Relaxed structures from a DFT study of gaseous GaClBr; name: bromochlorogallium

They can include metastable forms and fragments. An ion may have rearranged or come apart. Learned potentials proposed many of the starting structures.

The neutral form of GaClBr (1 Br, 1 Cl and 1 Ga atoms, doublet), relaxed in ωB97X-D3(BJ):
3
pbc="F F F"
Ga -0.583 -0.272 -0.406
Cl -1.041 0.892 1.347
Br 1.624 -0.62 -0.941

The cation of GaClBr (1 Br, 1 Cl and 1 Ga atoms, charge +1, singlet), relaxed in ωB97X-D3(BJ):
3
pbc="F F F"
Ga -0.01 0.042 -0.005
Cl -0.477 2 -0.206
Br 0.487 -2.042 0.211

The anion of GaClBr (1 Br, 1 Cl and 1 Ga atoms, charge -1, singlet), relaxed in ωB97X-D3(BJ):
3
pbc="F F F"
Ga -0.557 -0.511 -0.753
Cl -1.314 0.32 1.312
Br 1.871 0.192 -0.559
